Relaxed structures from a DFT study of these cases:
- Ag in place of one Al atom in the top plane of the Al(111) surface
- Ag in place of one Al atom 2.4 Å below the Al(111) surface
- Ag in place of one Al atom 4.7 Å below the Al(111) surface

They can include metastable forms, forms that only their symmetry keeps from distorting, and reference structures, such as a clean host or a free molecule. Many lattices were held, and may come from another functional. Learned potentials proposed many of the starting structures, and made any amorphous part.

A slab (42 Al atoms), relaxed in rev-vdW-DF2 with the first 14 atoms held:
42
Lattice="7.553 0 0 -3.7765 6.5411 0 0 0 25.2" pbc="T T F"
Al 4.316 0.623 5.5
Al -0.54 1.557 5.5
Al 2.158 2.492 5.5
Al 4.856 3.426 5.5
Al 0 4.361 5.5
Al 2.697 5.295 5.5
Al -2.158 6.23 5.5
Al 5.935 0.311 7.831
Al 1.079 1.246 7.831
Al 3.776 2.18 7.831
Al -1.079 3.115 7.831
Al 1.618 4.049 7.831
Al 4.316 4.984 7.831
Al -0.54 5.918 7.831
Al 0 0 10.139
Al 2.699 0.933 10.142
Al 5.395 1.87 10.142
Al 0.541 2.804 10.142
Al 3.236 3.736 10.142
Al -1.618 4.67 10.142
Al 1.077 5.607 10.142
Al 4.315 0.621 12.534
Al -0.54 1.555 12.533
Al 2.157 2.491 12.534
Al 4.856 3.425 12.534
Al 0 4.36 12.535
Al 2.698 5.294 12.532
Al -2.159 6.228 12.532
Al 5.935 0.308 14.845
Al 1.077 1.243 14.845
Al 3.776 2.178 14.844
Al -1.082 3.113 14.845
Al 1.619 4.045 14.845
Al 4.316 4.983 14.845
Al -0.539 5.917 14.845
Al 2.696 0.931 17.226
Al 5.394 1.866 17.227
Al 0.539 2.8 17.227
Al 3.236 3.735 17.227
Al -1.62 4.669 17.227
Al 1.077 5.604 17.227
Al 3.774 6.538 17.228

A slab (1 Ag and 41 Al atoms), relaxed in rev-vdW-DF2 with the first 14 atoms held:
42
Lattice="7.553 0 0 -3.7765 6.5411 0 0 0 25.2" pbc="T T F"
Al 4.316 0.623 5.5
Al -0.54 1.557 5.5
Al 2.158 2.492 5.5
Al 4.856 3.426 5.5
Al 0 4.361 5.5
Al 2.697 5.295 5.5
Al -2.158 6.23 5.5
Al 5.935 0.311 7.831
Al 1.079 1.246 7.831
Al 3.776 2.18 7.831
Al -1.079 3.115 7.831
Al 1.618 4.049 7.831
Al 4.316 4.984 7.831
Al -0.54 5.918 7.831
Al 2.702 0.932 10.144
Al 5.395 1.873 10.144
Al 0.547 2.807 10.147
Al 3.234 3.734 10.144
Al -1.618 4.663 10.147
Al 1.072 5.61 10.146
Al 0.001 -0.001 10.16
Al -0.543 1.559 12.545
Al 2.699 5.285 12.544
Al -2.148 6.23 12.544
Al 4.315 0.623 12.561
Al 2.165 2.491 12.561
Al 4.858 3.418 12.56
Al 0.002 4.358 12.568
Al 5.949 0.317 14.882
Al 1.087 1.226 14.883
Al 3.781 2.175 14.906
Al -1.088 3.121 14.895
Al 1.62 4.029 14.894
Al 4.307 4.983 14.88
Al -0.519 5.919 14.896
Ag -3.769 6.535 17.235
Al 2.699 0.925 17.278
Al 5.407 1.864 17.278
Al 0.543 2.8 17.271
Al 3.24 3.739 17.275
Al -1.611 4.669 17.271
Al 1.085 5.6 17.273

A slab (1 Ag and 41 Al atoms), relaxed in rev-vdW-DF2 with the first 14 atoms held:
42
Lattice="7.553 0 0 -3.7765 6.5411 0 0 0 25.2" pbc="T T F"
Al 4.316 0.623 5.5
Al -0.54 1.557 5.5
Al 2.158 2.492 5.5
Al 4.856 3.426 5.5
Al 0 4.361 5.5
Al 2.697 5.295 5.5
Al -2.158 6.23 5.5
Al 5.935 0.311 7.831
Al 1.079 1.246 7.831
Al 3.776 2.18 7.831
Al -1.079 3.115 7.831
Al 1.618 4.049 7.831
Al 4.316 4.984 7.831
Al -0.54 5.918 7.831
Al 0.002 0.006 10.144
Al 2.7 0.931 10.147
Al 0.546 2.805 10.145
Al 3.233 3.743 10.145
Al -1.624 4.672 10.147
Al 1.074 5.604 10.144
Al 5.394 1.872 10.155
Al 4.309 0.632 12.54
Al -0.545 1.549 12.54
Al 2.155 2.482 12.536
Al 4.866 3.428 12.542
Al -0.01 4.371 12.534
Al 2.711 5.301 12.533
Al -2.159 6.232 12.555
Al 5.924 0.316 14.885
Al 1.07 1.247 14.891
Al 3.783 2.195 14.886
Al -1.074 3.11 14.887
Ag 1.619 4.054 14.917
Al 4.324 4.985 14.89
Al -0.537 5.933 14.889
Al -0.002 0.017 17.287
Al 2.707 0.943 17.287
Al 5.397 1.879 17.275
Al 0.546 2.832 17.337
Al 3.22 3.741 17.333
Al -1.622 4.676 17.286
Al 1.094 5.604 17.333

A slab (1 Ag and 41 Al atoms), relaxed in rev-vdW-DF2 with the first 14 atoms held:
42
Lattice="7.553 0 0 -3.7765 6.5411 0 0 0 25.2" pbc="T T F"
Al 4.316 0.623 5.5
Al -0.54 1.557 5.5
Al 2.158 2.492 5.5
Al 4.856 3.426 5.5
Al 0 4.361 5.5
Al 2.697 5.295 5.5
Al -2.158 6.23 5.5
Al 5.935 0.311 7.831
Al 1.079 1.246 7.831
Al 3.776 2.18 7.831
Al -1.079 3.115 7.831
Al 1.618 4.049 7.831
Al 4.316 4.984 7.831
Al -0.54 5.918 7.831
Al 2.693 0.942 10.14
Al 5.406 1.872 10.14
Al 0.541 2.804 10.149
Al 3.235 3.746 10.142
Al -1.623 4.665 10.142
Al 1.077 5.598 10.139
Al -3.765 6.54 10.139
Al 4.878 3.442 12.549
Al 0 4.36 12.549
Al 2.71 5.284 12.546
Al -2.169 6.246 12.549
Ag 4.322 0.628 12.574
Al -0.525 1.562 12.551
Al 2.159 2.51 12.55
Al 5.966 0.299 14.86
Al 1.07 1.255 14.868
Al 3.783 2.216 14.861
Al -1.066 3.132 14.866
Al 1.629 4.042 14.864
Al 4.322 4.99 14.873
Al -0.563 5.91 14.858
Al 2.715 0.937 17.234
Al 5.396 1.869 17.231
Al 0.548 2.813 17.242
Al 3.24 3.75 17.25
Al 1.086 5.622 17.229
Al 0.019 0.009 17.252
Al -1.614 4.67 17.252
